Relaxed structures from a DFT study of interstitial O near the interface of amorphous Al2O3 on amorphous InGaZnO4

They can include metastable forms and reference structures, such as a clean host or a free molecule. Learned potentials proposed many of the starting structures, and made any amorphous part.

A periodic cell (Al52Ga20In20O159Zn20, charge +2), relaxed in r2SCAN:
271
Lattice="11 0 0 0 11 0 0 0 25.6374" pbc="T T T"
O 7.579 9.478 0.234
O 0.282 9.914 0.243
Ga 8.296 3.766 0.291
In 2.584 3.96 0.497
Zn 6.947 0.249 0.685
Zn 3.549 0.544 0.683
O 5.703 7.187 0.669
Ga 5.697 5.302 1.086
O 8.967 5.335 1.106
In 3.575 7.513 1.1
O 1.391 7.72 1.149
In 9.417 9.089 1.062
O 5.852 3.239 1.176
In 10.956 6.145 1.175
O 3.844 5.386 1.345
O 3.089 2.211 1.644
O 9.111 2.723 1.61
Zn 0.027 2.895 1.641
O 3.355 9.813 1.601
O 0.412 0.972 1.738
Zn 1.476 9.647 1.84
O 0.936 4.488 2.197
O 5.843 0.303 2.365
O 8.801 10.627 2.446
Ga 5.811 2.136 2.578
O 9.661 7.549 2.557
O 6.397 5.562 2.879
Zn 8.448 5.839 2.968
Ga 10.378 0.305 3.087
O 4.296 7.699 3.115
Ga 2.859 2.039 3.441
Zn 8.875 2.89 3.513
O 0.413 9.738 3.502
In 4.29 9.884 3.491
O 7.171 2.129 3.829
O 1.073 6.729 3.755
O 4.608 2.709 3.898
Zn 4.976 4.715 3.96
Ga 1.346 4.88 3.99
Ga 10.757 7.996 3.992
In 7.382 10.934 4.109
O 2.945 0.378 4.163
O 9.38 4.57 4.243
Zn 2.89 7.133 4.325
In 6.036 7.333 4.316
O 1.644 3.013 4.367
O 10.116 1.49 4.472
O 6.042 9.395 4.464
O 3.212 5.197 4.602
O 7.938 6.888 5.003
Zn 1.628 10.227 5.019
O 2.969 8.857 5.159
O 8.782 10.062 5.439
Ga 5.725 2.441 5.5
O 6.168 4.266 5.554
Zn 0.166 2.938 5.675
O 10.681 8.138 5.808
O 6.604 0.913 5.928
O 0.86 4.899 5.924
In 8.336 4.992 5.961
O 5.029 6.841 6.14
In 9.768 0.559 6.443
In 2.805 4.07 6.423
O 4.162 2.368 6.61
In 8.676 8.244 6.57
O 0.804 10.767 6.689
Zn 0.307 6.522 6.761
O 9.746 2.649 7.026
In 3.855 8.311 6.984
Zn 2.753 0.919 7.124
O 1.528 2.524 7.201
Zn 5.69 5.387 7.302
O 4.173 10.409 7.348
O 9.417 6.298 7.394
O 1.742 7.662 7.63
In 6.382 10.81 7.628
O 7.018 8.784 7.712
O 7.448 4.434 7.781
Ga 0.758 9.268 7.8
O 8.456 0.421 8.106
O 4.04 4.536 8.097
In 8.104 2.549 8.501
O 6.098 1.886 8.644
Ga 4.426 2.685 8.561
O 10.074 9.039 8.6
In 0.242 3.031 8.802
Zn 8.552 5.513 9.021
O 3.348 1.172 9.128
O 4.189 8.348 9.104
O 5.93 6.123 9.188
O 1.891 9.785 9.218
Ga 3.94 10.254 9.282
O 10.978 1.108 9.574
Zn 2.206 7.725 9.65
In 6.32 8.152 9.583
O 9.433 3.812 9.654
O 5.861 10.364 9.76
In 9.374 10.904 9.943
O 1.651 3.956 10
Zn 1.684 0.465 10.129
Ga 4.592 5.255 10.093
Ga 9.955 7.914 10.126
O 8.279 7.075 10.211
O 4.51 3.406 10.38
O 0.458 6.954 10.4
Zn 6.16 1.264 10.527
O 8.1 1.49 10.561
O 3.158 6.35 10.686
Ga 2.843 3.055 11.159
O 9.736 9.37 11.301
O 3.488 10.233 11.271
In 1.134 5.343 11.594
O 2.873 8.973 11.592
O 2.066 1.5 11.659
In 9.177 2.807 11.739
O 5.436 5.851 11.909
Zn 7.51 6.251 11.936
Ga 4.211 7.323 11.945
O 5.69 8.5 12.041
O 5.277 1.272 12.214
O 10.92 3.686 12.286
O 8.149 4.539 12.398
Zn 5.202 10.384 12.366
O 2.811 4.272 12.533
O 10.108 1.052 12.786
Ga 0.925 1.236 13.047
Ga 9.721 8.938 13.102
O 8.216 7.761 13.155
Zn 4.379 4.835 13.38
Ga 2.163 9.006 13.391
O 3.249 7.35 13.48
O 0.447 8.23 13.479
O 0.555 5.608 13.646
Ga 5.958 2.056 13.691
O 7.803 2.197 13.752
Ga 6.631 8.411 13.798
O 1.574 10.722 13.873
O 5.899 3.866 14.013
Al 0.066 3.987 14.095
Al 7.787 4.08 14.067
O 6.28 10.196 14.071
O 1.009 2.502 14.326
O 9.466 9.922 14.607
Al 0.574 6.938 14.713
In 9.302 1.054 14.8
O 9.438 3.796 14.86
O 7.475 5.596 15.036
O 3.108 9.204 15.083
O 5.701 7.598 15.233
O 4.129 5.681 15.309
Al 3.655 7.489 15.325
O 5.331 1.462 15.362
O 1.975 6.768 15.723
O 10.173 7.22 15.708
Al 1.971 10.435 15.651
Al 6.188 10.937 15.681
O 3.082 3.396 15.827
Al 5.829 5.671 15.814
Al 1.419 2.516 16.082
O 0.677 4.267 16.055
Al 2.463 5.042 16.072
Al 8.587 6.502 16.13
Al 9.814 8.984 16.095
O 7.827 0.31 16.231
O 2.266 0.998 16.297
O 8.148 8.278 16.347
Al 4.598 2.753 16.418
O 0.474 9.672 16.351
O 10.542 1.87 16.462
Al 9.811 3.56 16.677
O 5.748 4.098 16.775
O 5.513 9.756 16.79
Al 6.49 8.227 16.944
O 8.921 5.122 17.219
O 8.074 2.791 17.251
O 6.683 6.392 17.349
O 3.964 7.656 17.293
Al 7.275 4.297 17.642
O 2.729 10.154 17.675
Al 7.898 1.138 17.792
O 2.516 5.21 17.847
O 4.303 1.924 17.928
Al 4.188 9.306 17.862
Al 2.64 1.049 18.145
O 1.545 2.576 18.054
Al 0.985 9.586 18.065
Al 2.733 6.872 18.336
O 10.329 3.507 18.499
O 1.366 7.946 18.547
O 10.173 9.095 18.523
Al 1.167 4.293 18.648
O 6.482 0.522 18.653
Al 10.892 1.782 18.651
O 6.729 8.493 18.72
O 0.878 0.201 18.827
O 9.33 0.807 18.761
O 0.123 5.739 18.912
Al 9.451 5.035 19.217
Al 7.197 6.783 19.156
Al 10.693 7.44 19.249
O 7.46 4.743 19.343
O 8.945 6.834 19.319
Al 5.118 1.512 19.478
O 4.545 9.345 19.642
Al 9.477 10.291 19.656
Al 6.379 9.964 19.805
O 3.335 0.89 19.888
O 3.452 6.742 19.948
O 1.882 4.235 20.346
O 0.45 1.912 20.45
O 5.941 6.388 20.353
O 5.984 2.803 20.459
O 7.994 10.166 20.518
Al 0.981 0.193 20.719
Al 6.145 4.623 20.798
Al 4.839 7.765 20.753
O 5.565 0.352 20.887
O 9.759 4.705 20.948
O 2.079 9.756 20.855
O 0.115 7.471 20.988
Al 3.764 10.485 20.955
Al 2.952 5.47 21.055
O 10.459 10.341 21.076
Al 1.303 2.991 21.486
O 6.196 8.779 21.467
O 4.375 4.577 21.646
Al 6.594 1.658 21.827
Al 0.044 5.763 21.824
Al 1.679 8.188 21.786
O 3.611 8.225 22.026
O 1.808 6.287 22.136
Al 7.589 9.613 22.15
O 8.262 2.339 22.255
O 7.182 4.857 22.306
Al 8.856 4.181 22.395
O 1 0.468 22.534
O 2.695 2.453 22.508
O 0.446 3.986 22.638
O 3.87 10.928 22.768
Al 4.144 3.369 22.927
Al 10.608 10.24 22.875
O 6.989 0.104 23.018
O 9.063 9.077 22.996
O 5.612 2.398 23.137
O 9.781 5.948 23.091
Al 2.47 0.85 23.314
O 0.766 8.851 23.278
O 5.022 6.434 23.627
Al 6.582 5.763 23.716
Al 4.148 7.909 23.655
Al 9.278 7.466 23.777
Al 5.351 10.829 23.757
Al 8.701 1.713 23.875
O 10 0.528 24.189
O 9.316 3.546 24.202
O 7.58 7.168 24.204
Al 0.104 3.936 24.334
O 5.363 9.123 24.263
O 4.065 3.485 24.693
O 2.828 8.041 24.781
O 2.15 0.53 24.974
Al 5.714 2.646 25.029
Al 1.047 8.394 25.023
O 6.703 4.615 25.102
O 5.203 0.814 25.244
O 7.513 1.96 25.196
O 0.997 5.152 25.221
O 10.269 7.661 25.242
Al 6.561 8.224 25.216
O 0.588 2.577 25.343
Al 0.444 0.744 25.503

A periodic cell (Al52Ga20In20O159Zn20, charge +2), relaxed in r2SCAN:
271
Lattice="11 0 0 0 11 0 0 0 25.6374" pbc="T T T"
O 7.577 9.475 0.23
O 0.279 9.91 0.247
Ga 8.294 3.753 0.29
In 2.582 3.954 0.494
Zn 6.94 0.241 0.684
Zn 3.545 0.539 0.681
O 5.706 7.183 0.662
Ga 5.697 5.298 1.073
O 8.973 5.323 1.092
In 3.581 7.511 1.089
O 1.396 7.715 1.144
In 9.413 9.087 1.057
O 5.853 3.232 1.17
In 10.956 6.143 1.168
O 3.845 5.382 1.336
O 3.08 2.202 1.642
O 9.099 2.704 1.611
Zn 0.013 2.89 1.636
O 3.344 9.822 1.617
O 0.407 0.968 1.742
Zn 1.468 9.636 1.843
O 0.93 4.479 2.188
O 5.838 0.293 2.368
O 9.645 7.545 2.548
O 8.795 10.615 2.455
Ga 5.81 2.127 2.568
O 6.403 5.559 2.865
Zn 8.453 5.821 2.95
Ga 10.37 0.303 3.089
O 4.301 7.703 3.097
Ga 2.857 2.034 3.438
Zn 8.868 2.884 3.512
O 0.401 9.731 3.501
In 4.285 9.888 3.5
O 1.048 6.728 3.737
O 7.166 2.121 3.828
O 4.605 2.712 3.878
Zn 4.972 4.716 3.947
Ga 1.334 4.883 3.974
Ga 10.73 7.991 3.99
In 7.383 10.922 4.118
O 2.946 0.391 4.212
O 9.372 4.565 4.241
Zn 2.872 7.136 4.275
In 6.05 7.326 4.278
O 1.651 3.017 4.369
O 10.114 1.478 4.483
O 6.037 9.386 4.474
O 3.202 5.207 4.569
O 7.943 6.898 5.004
Zn 1.608 10.206 5.013
O 2.96 8.848 5.136
Ga 5.742 2.44 5.465
O 6.175 4.261 5.528
O 8.782 10.07 5.465
Zn 0.138 2.941 5.642
O 10.668 8.142 5.806
O 6.567 0.889 5.907
O 0.84 4.897 5.907
In 8.313 4.987 5.956
O 5.066 6.838 6.112
In 2.794 4.067 6.374
In 9.776 0.561 6.481
O 4.164 2.359 6.57
In 8.656 8.249 6.581
Zn 0.274 6.517 6.732
O 0.826 10.757 6.707
In 3.887 8.297 6.932
Zn 2.787 0.94 7.004
O 9.704 2.676 6.991
O 1.511 2.529 7.183
Zn 5.669 5.394 7.308
O 4.139 10.407 7.312
O 9.391 6.302 7.393
O 1.754 7.643 7.591
In 6.34 10.821 7.627
O 7.421 4.424 7.779
O 7.035 8.821 7.789
Ga 0.796 9.245 7.801
O 4.011 4.542 8.021
O 8.406 0.412 8.102
In 8.097 2.55 8.5
Ga 4.444 2.735 8.504
O 6.082 1.868 8.613
O 10.12 9.044 8.607
In 0.207 3.122 8.743
Zn 8.482 5.539 9.019
O 3.334 1.205 9.122
O 4.19 8.323 9.055
O 5.986 6.158 9.188
Ga 3.863 10.225 9.22
O 1.949 9.758 9.262
O 10.822 1.165 9.377
Zn 2.258 7.604 9.549
O 9.423 3.847 9.644
Zn 1.553 0.59 9.715
In 6.328 8.19 9.661
O 5.687 10.39 9.788
In 9.33 10.889 9.936
O 1.687 3.846 10.033
Ga 10.005 7.904 10.123
Ga 4.745 5.344 10.244
O 8.331 7.083 10.233
O 4.66 3.481 10.318
O 0.502 6.905 10.339
Zn 6.133 1.251 10.506
O 8.078 1.504 10.544
O 3.223 6.406 10.719
Ga 3.023 3.118 11.102
O 9.775 9.375 11.287
O 1.63 1.148 11.568
In 1.165 5.322 11.577
In 9.154 2.821 11.73
O 3.391 9.361 11.822
Ga 4.233 7.531 11.935
O 5.912 8.486 11.941
O 2.957 1.484 11.985
O 5.469 5.935 11.954
Zn 7.564 6.3 11.97
O 5.364 1.185 12.219
O 10.928 3.659 12.264
O 8.143 4.546 12.395
Zn 5.01 10.321 12.397
O 2.878 4.318 12.476
O 9.963 1.032 12.818
Ga 9.794 8.947 13.095
Ga 0.74 1.108 13.197
O 8.305 7.755 13.209
Ga 2.298 9.091 13.321
Zn 4.382 4.975 13.405
O 0.548 8.257 13.381
O 3.299 7.321 13.48
O 0.576 5.595 13.602
Ga 5.912 2.058 13.694
O 7.755 2.217 13.793
Ga 6.694 8.432 13.776
O 5.862 3.873 13.965
O 1.526 10.689 13.971
Al 0.07 3.983 14.089
Al 7.755 4.076 14.06
O 6.235 10.178 14.075
O 1.021 2.495 14.295
Al 0.643 6.968 14.618
O 9.494 9.922 14.606
In 9.203 1.049 14.843
O 9.434 3.812 14.839
O 7.466 5.584 15.035
O 3.149 9.21 15.086
O 5.746 7.601 15.226
O 4.139 5.686 15.338
Al 3.666 7.494 15.317
O 5.295 1.456 15.363
O 10.213 7.213 15.593
O 1.983 6.762 15.698
Al 1.989 10.391 15.71
Al 6.136 10.92 15.675
O 3.071 3.397 15.826
Al 5.835 5.695 15.841
O 0.669 4.255 16.025
Al 8.652 6.477 16.05
Al 1.415 2.504 16.065
Al 2.453 5.043 16.072
Al 9.848 8.95 16.058
O 7.776 0.289 16.244
O 2.253 0.985 16.311
O 10.527 1.865 16.44
Al 4.586 2.757 16.422
O 8.204 8.231 16.37
O 0.48 9.627 16.389
Al 9.812 3.561 16.661
O 5.755 4.089 16.76
O 5.519 9.735 16.807
Al 6.531 8.221 16.944
O 8.075 2.787 17.235
O 8.928 5.132 17.197
O 3.951 7.641 17.293
O 6.65 6.386 17.376
Al 7.282 4.303 17.627
O 2.724 10.135 17.676
Al 7.879 1.138 17.797
O 2.496 5.205 17.845
O 4.291 1.931 17.936
Al 4.187 9.283 17.864
Al 2.629 1.047 18.148
O 1.531 2.574 18.05
Al 0.977 9.565 18.105
Al 2.735 6.859 18.345
O 10.318 3.503 18.49
Al 10.883 1.778 18.648
O 1.37 7.925 18.578
O 10.187 9.082 18.584
O 6.47 0.523 18.664
Al 1.16 4.284 18.659
O 6.754 8.497 18.724
O 0.877 0.2 18.831
O 9.322 0.798 18.752
O 0.118 5.727 18.932
Al 9.445 5.021 19.23
Al 7.201 6.78 19.154
O 7.471 4.722 19.336
O 8.944 6.816 19.346
Al 10.688 7.428 19.279
Al 5.107 1.506 19.483
O 4.547 9.329 19.643
Al 9.469 10.293 19.67
Al 6.377 9.96 19.808
O 3.328 0.876 19.889
O 3.465 6.723 19.951
O 0.443 1.913 20.449
O 1.887 4.224 20.35
O 5.951 6.378 20.355
O 5.982 2.792 20.462
O 7.986 10.181 20.531
Al 0.976 0.194 20.723
Al 6.151 4.612 20.793
Al 4.846 7.752 20.756
O 5.554 0.342 20.894
O 2.066 9.749 20.852
O 9.762 4.684 20.959
O 0.109 7.457 21.015
Al 3.758 10.467 20.958
Al 2.958 5.458 21.059
O 10.449 10.354 21.089
Al 1.305 2.981 21.489
O 6.2 8.769 21.47
O 4.38 4.566 21.647
Al 6.591 1.645 21.825
Al 0.049 5.746 21.837
Al 1.677 8.182 21.791
O 3.61 8.229 22.02
O 1.816 6.281 22.139
Al 7.588 9.607 22.155
O 8.258 2.326 22.254
O 7.182 4.845 22.305
Al 8.85 4.163 22.399
O 0.999 0.471 22.536
O 2.7 2.444 22.506
O 0.46 3.982 22.644
O 3.864 10.917 22.772
Al 4.146 3.36 22.926
Al 10.607 10.239 22.881
O 6.99 0.097 23.025
O 9.065 9.069 22.998
O 5.61 2.384 23.137
O 9.785 5.933 23.103
Al 2.47 0.845 23.316
O 0.769 8.854 23.281
O 5.023 6.433 23.613
Al 4.15 7.908 23.649
Al 6.58 5.759 23.709
Al 9.28 7.457 23.775
Al 5.348 10.826 23.756
Al 8.694 1.698 23.873
O 9.998 0.521 24.193
O 9.315 3.53 24.199
O 7.58 7.162 24.199
Al 0.101 3.932 24.336
O 5.364 9.12 24.261
O 4.065 3.478 24.692
O 2.831 8.044 24.777
O 2.146 0.525 24.975
Al 5.713 2.638 25.026
Al 1.049 8.393 25.022
O 6.702 4.609 25.095
O 5.199 0.807 25.246
O 7.508 1.951 25.194
O 0.998 5.148 25.218
O 10.271 7.659 25.24
Al 6.563 8.219 25.209
O 0.586 2.573 25.345
Al 0.441 0.741 25.506

A periodic cell (Al52Ga20In20O159Zn20, charge +2), relaxed in r2SCAN:
271
Lattice="11 0 0 0 11 0 0 0 25.6374" pbc="T T T"
Ga 8.291 3.727 0.321
O 7.565 9.464 0.27
O 0.27 9.902 0.272
In 2.575 3.929 0.499
Zn 6.923 0.248 0.599
Zn 3.541 0.542 0.661
O 5.675 7.188 0.68
Ga 5.724 5.304 1.069
O 8.963 5.298 1.113
In 3.545 7.431 1.114
In 9.406 9.051 1.078
O 5.909 3.222 1.171
In 10.93 6.117 1.166
O 1.378 7.689 1.159
O 3.868 5.321 1.379
O 9.08 2.621 1.616
Zn 10.987 2.894 1.645
O 3.338 9.822 1.595
O 3.078 2.178 1.655
O 0.435 0.973 1.757
Zn 1.467 9.597 1.841
O 0.931 4.47 2.222
O 5.904 0.29 2.342
Ga 5.884 2.116 2.562
O 9.681 7.511 2.576
O 8.871 10.498 2.58
O 6.423 5.567 2.863
Zn 8.47 5.785 2.983
Ga 10.429 0.291 3.103
O 4.262 7.64 3.139
Ga 2.904 2.068 3.449
In 4.36 9.792 3.38
Zn 8.914 2.879 3.513
O 0.481 9.731 3.542
O 4.655 2.743 3.826
O 1.134 6.756 3.802
O 7.212 2.1 3.889
Zn 4.937 4.745 3.891
Ga 1.373 4.891 3.988
Ga 10.784 7.973 3.998
In 7.39 10.875 4.09
O 3.125 0.395 4.272
O 9.387 4.553 4.261
In 6.074 7.255 4.348
O 6.091 9.304 4.344
O 1.684 2.977 4.428
O 10.111 1.432 4.503
Zn 2.922 7.159 4.463
O 3.211 5.19 4.621
O 7.947 6.873 5.132
Zn 1.644 10.248 5.064
O 3.043 8.936 5.267
Ga 5.863 2.542 5.383
O 6.231 4.324 5.483
O 6.124 0.741 5.72
Zn 0.042 2.995 5.661
O 10.641 8.152 5.806
O 8.409 10.171 5.839
O 0.823 4.881 5.872
Zn 4.104 0.483 5.983
In 8.337 4.899 6.028
O 5.03 6.869 6.17
In 2.734 3.966 6.389
In 9.742 0.613 6.53
O 4.191 2.367 6.476
O 0.645 10.728 6.634
Zn 0.266 6.484 6.734
In 8.695 8.177 6.737
O 9.428 2.761 6.829
In 3.891 8.287 7.097
O 1.3 2.603 7.278
Zn 5.63 5.429 7.362
O 9.431 6.199 7.43
O 4.525 10.327 7.428
In 6.707 10.765 7.53
O 1.78 7.546 7.596
Ga 0.787 9.167 7.71
O 7.323 4.448 7.863
O 4.013 4.473 7.975
O 7.063 8.762 7.968
O 8.602 0.453 8.308
Zn 1.601 0.918 8.311
Ga 4.538 2.686 8.376
O 6.155 1.734 8.462
O 10.162 8.837 8.51
In 8.102 2.591 8.559
O 2.015 10.069 8.797
In 0.191 3.315 8.919
Zn 8.376 5.599 9.052
O 4.033 8.399 9.227
Ga 3.834 10.4 9.226
O 3.396 1.416 9.265
O 5.912 6.209 9.298
O 0.059 1.308 9.462
Zn 2.288 7.364 9.54
O 9.386 3.931 9.686
In 6.182 8.242 9.773
O 1.835 3.859 9.99
Ga 10.06 7.861 10.098
O 5.53 10.425 10.118
O 4.831 3.345 10.25
In 9.602 0.182 10.315
O 8.357 7.088 10.289
Ga 4.845 5.178 10.353
O 0.573 6.851 10.406
Zn 6.092 1.387 10.498
O 8.034 1.639 10.598
O 3.289 6.248 10.811
Ga 3.099 2.739 10.861
O 9.834 9.346 11.249
O 2.343 10.893 11.246
In 1.374 5.168 11.62
In 9.153 2.946 11.753
O 2.379 1.205 11.876
Zn 7.643 6.316 11.997
O 5.7 8.426 12.046
O 3.142 9.941 11.988
O 5.522 5.728 12.096
Ga 4.327 7.142 12.113
O 5.26 1.298 12.239
Zn 5.168 10.38 12.223
O 10.969 3.663 12.273
O 10.121 0.981 12.445
O 2.982 3.865 12.364
O 8.124 4.576 12.461
Ga 0.852 1.214 13.02
Ga 9.774 8.95 13.047
O 8.239 7.829 13.183
O 3.225 7.558 13.44
O 0.489 8.229 13.406
Ga 2.155 9.16 13.442
Zn 4.315 4.521 13.489
Ga 6.016 1.96 13.725
O 0.818 5.535 13.65
O 7.882 2.165 13.758
Ga 6.645 8.462 13.824
O 1.339 10.746 14.015
O 5.933 3.753 14.108
Al 0.071 3.995 14.082
Al 7.755 4.085 14.106
O 6.266 10.233 14.06
O 0.9 2.446 14.324
O 9.48 9.959 14.54
Al 0.624 6.933 14.629
In 9.299 1.042 14.842
O 9.435 3.88 14.851
O 7.425 5.625 15.032
O 3.05 9.269 15.148
O 4.101 5.714 15.223
O 5.683 7.64 15.237
Al 3.624 7.55 15.335
O 5.336 1.446 15.41
O 10.16 7.211 15.551
O 1.965 6.809 15.722
Al 1.891 10.455 15.748
Al 6.172 10.92 15.702
O 3.07 3.415 15.771
Al 5.787 5.722 15.823
O 0.666 4.267 16.032
Al 2.433 5.067 16.05
Al 9.805 8.969 15.996
Al 1.386 2.527 16.076
Al 8.599 6.496 16.074
O 7.822 0.281 16.251
O 2.242 1.028 16.329
O 8.167 8.271 16.338
O 10.495 1.886 16.447
Al 4.584 2.769 16.418
O 0.393 9.673 16.423
Al 9.78 3.583 16.675
O 5.693 4.149 16.793
O 5.496 9.749 16.811
Al 6.506 8.243 16.97
O 8.028 2.809 17.215
O 8.894 5.147 17.201
O 3.934 7.662 17.288
O 6.644 6.422 17.363
Al 7.243 4.327 17.635
O 2.676 10.164 17.694
Al 7.874 1.157 17.795
O 2.499 5.219 17.825
O 4.265 1.965 17.942
Al 4.144 9.313 17.86
O 1.505 2.604 18.058
Al 0.928 9.584 18.141
Al 2.606 1.078 18.169
Al 2.711 6.875 18.345
O 10.283 3.518 18.494
O 1.353 7.944 18.575
O 6.453 0.543 18.65
Al 10.862 1.81 18.696
Al 1.149 4.322 18.656
O 6.746 8.519 18.736
O 10.177 9.103 18.657
O 9.3 0.834 18.78
O 0.849 0.231 18.853
O 0.1 5.75 18.9
Al 9.438 5.048 19.233
Al 7.19 6.798 19.168
O 7.445 4.745 19.339
O 8.926 6.831 19.346
Al 10.675 7.44 19.313
Al 5.094 1.528 19.483
O 4.525 9.349 19.638
Al 9.448 10.325 19.699
Al 6.356 9.982 19.811
O 3.313 0.899 19.896
O 3.442 6.743 19.953
O 1.878 4.252 20.35
O 5.932 6.398 20.36
O 0.432 1.939 20.474
O 5.976 2.808 20.463
O 7.959 10.208 20.542
Al 0.95 0.215 20.747
Al 6.138 4.63 20.796
Al 4.824 7.77 20.758
O 5.539 0.361 20.89
O 2.039 9.764 20.861
O 9.766 4.706 20.959
O 0.091 7.474 21.037
Al 3.732 10.48 20.956
Al 2.942 5.485 21.078
O 10.414 10.404 21.124
Al 1.3 3.016 21.494
O 6.178 8.787 21.474
O 4.371 4.584 21.65
Al 6.588 1.661 21.824
Al 0.049 5.782 21.841
Al 1.65 8.176 21.793
O 3.595 8.245 22.029
O 1.82 6.284 22.18
Al 7.573 9.616 22.159
O 8.258 2.341 22.257
O 7.18 4.862 22.305
Al 8.859 4.194 22.4
O 2.689 2.465 22.517
O 0.987 0.483 22.558
O 0.444 3.991 22.657
O 3.847 10.932 22.768
Al 4.139 3.38 22.928
Al 10.596 10.245 22.9
O 6.969 0.103 23.025
O 9.045 9.078 23.016
O 5.607 2.409 23.134
O 9.772 5.932 23.117
Al 2.459 0.863 23.32
O 0.759 8.863 23.301
O 5.015 6.439 23.633
Al 6.574 5.766 23.71
Al 4.13 7.906 23.658
Al 5.329 10.824 23.739
Al 9.265 7.46 23.779
Al 8.712 1.722 23.871
O 9.995 0.527 24.22
O 9.316 3.531 24.22
O 7.568 7.168 24.22
Al 0.098 3.935 24.346
O 5.346 9.126 24.273
O 4.062 3.478 24.703
O 2.821 8.025 24.806
O 2.136 0.525 24.978
Al 5.721 2.654 25.012
Al 1.038 8.382 25.027
O 6.697 4.609 25.093
O 5.187 0.815 25.229
O 7.503 1.945 25.175
O 1.002 5.142 25.24
Al 6.539 8.219 25.224
O 10.259 7.651 25.25
O 0.591 2.579 25.366
Al 0.437 0.739 25.519
